Relaxed crystal structures

CaVSi2O6 (C2/c), relaxed in r2SCAN:
{"group": "C2/c", "cell": {"a": 9.932, "b": 8.975, "c": 5.22, "beta": 104.81}, "sites": [["Ca", "4e", 0, 0.2008, 0.25], ["V", "4e", 0, 0.5866, 0.25], ["Si", "8f", 0.2105, 0.0938, 0.7679], ["O", "8f", 0.1222, 0.4082, 0.151], ["O", "8f", 0.1362, 0.2484, 0.6756], ["O", "8f", 0.1491, 0.0203, 0.0084]]}

CaVSi2O6 (C2/c), relaxed in HSE06:
{"group": "C2/c", "cell": {"a": 9.93, "b": 9.034, "c": 5.247, "beta": 105.18}, "sites": [["Ca", "4e", 0, 0.2022, 0.25], ["V", "4e", 0, 0.5887, 0.25], ["Si", "8f", 0.211, 0.0927, 0.7663], ["O", "8f", 0.1215, 0.4089, 0.1513], ["O", "8f", 0.1357, 0.2459, 0.676], ["O", "8f", 0.1504, 0.0189, 0.0052]]}

CaMgCo2O6 (C2/c), relaxed in r2SCAN:
{"group": "C2/c", "cell": {"a": 10.029, "b": 8.935, "c": 5.544, "beta": 105.37}, "sites": [["Ca", "4e", 0, 0.1906, 0.25], ["Mg", "4e", 0, 0.5803, 0.25], ["Co", "8f", 0.2097, 0.0982, 0.7748], ["O", "8f", 0.1074, 0.4045, 0.1291], ["O", "8f", 0.133, 0.2653, 0.6583], ["O", "8f", 0.1398, 0.0313, 0.0201]]}

CaFe2SnO6 (C2/c), relaxed in r2SCAN:
{"group": "C2/c", "cell": {"a": 10.382, "b": 9.021, "c": 5.574, "beta": 103.03}, "sites": [["Ca", "4e", 0, 0.1775, 0.25], ["Sn", "4e", 0, 0.5897, 0.25], ["Fe", "8f", 0.207, 0.0978, 0.78], ["O", "8f", 0.1023, 0.4127, 0.1212], ["O", "8f", 0.1234, 0.2672, 0.6389], ["O", "8f", 0.1394, 0.041, 0.0412]]}

CaFe2ZrO6 (C2/c), relaxed in r2SCAN:
{"group": "C2/c", "cell": {"a": 10.365, "b": 9.156, "c": 5.625, "beta": 102.99}, "sites": [["Ca", "4e", 0, 0.182, 0.25], ["Zr", "4e", 0, 0.5972, 0.25], ["Fe", "8f", 0.2071, 0.0947, 0.7819], ["O", "8f", 0.1038, 0.4112, 0.1208], ["O", "8f", 0.1228, 0.262, 0.6405], ["O", "8f", 0.1412, 0.0442, 0.0476]]}

CaFe2PtO6 (C2/c), relaxed in r2SCAN:
{"group": "C2/c", "cell": {"a": 10.294, "b": 8.892, "c": 5.54, "beta": 103.94}, "sites": [["Ca", "4e", 0, 0.184, 0.25], ["Pt", "4e", 0, 0.5821, 0.25], ["Fe", "8f", 0.2042, 0.1001, 0.7918], ["O", "8f", 0.102, 0.4141, 0.1144], ["O", "8f", 0.119, 0.2701, 0.641], ["O", "8f", 0.1395, 0.0423, 0.0535]]}

CaFe2PdO6 (C2/c), relaxed in r2SCAN:
{"group": "C2/c", "cell": {"a": 10.256, "b": 8.881, "c": 5.508, "beta": 103.97}, "sites": [["Ca", "4e", 0, 0.1869, 0.25], ["Pd", "4e", 0, 0.5816, 0.25], ["Fe", "8f", 0.2046, 0.1006, 0.7944], ["O", "8f", 0.1032, 0.413, 0.1156], ["O", "8f", 0.1205, 0.2705, 0.6454], ["O", "8f", 0.1392, 0.041, 0.0553]]}

CaFe2PtO6 (C2/c), relaxed in HSE06:
{"group": "C2/c", "cell": {"a": 10.298, "b": 8.923, "c": 5.524, "beta": 103.52}, "sites": [["Ca", "4e", 0, 0.1868, 0.25], ["Pt", "4e", 0, 0.5822, 0.25], ["Fe", "8f", 0.2042, 0.1002, 0.7942], ["O", "8f", 0.1013, 0.4161, 0.1118], ["O", "8f", 0.1171, 0.2691, 0.6427], ["O", "8f", 0.1409, 0.045, 0.0609]]}

CaFe2PtO6 (Pbca), relaxed in r2SCAN:
{"group": "Pbca", "cell": {"a": 20.054, "b": 8.889, "c": 5.481}, "sites": [["Pt", "8c", 0.3737, 0.6675, 0.8601], ["Ca", "8c", 0.3741, 0.4247, 0.3718], ["Fe", "8c", 0.2703, 0.3519, -0.0601], ["Fe", "8c", 0.4786, 0.3513, 0.8149], ["O", "8c", 0.1766, 0.3382, 0.0332], ["O", "8c", 0.3134, 0.5247, 0.0347], ["O", "8c", 0.3077, 0.2814, 0.6605], ["O", "8c", 0.5751, 0.3341, 0.8213], ["O", "8c", 0.4338, 0.5182, 0.7025], ["O", "8c", 0.446, 0.2071, 0.6072]]}

CaFe2PtO6 (R3), relaxed in r2SCAN:
{"group": "R3", "cell": {"a": 5.288, "c": 13.76}, "sites": [["Ca", "3a", 0, 0, 0.357], ["Pt", "3a", 0, 0, 0.138], ["Fe", "3a", 0, 0, 0.6228], ["Fe", "3a", 0, 0, 0.8338], ["O", "9b", 0.3118, -0.0184, 0.223], ["O", "9b", 0.6933, 0.9411, 0.7313]]}
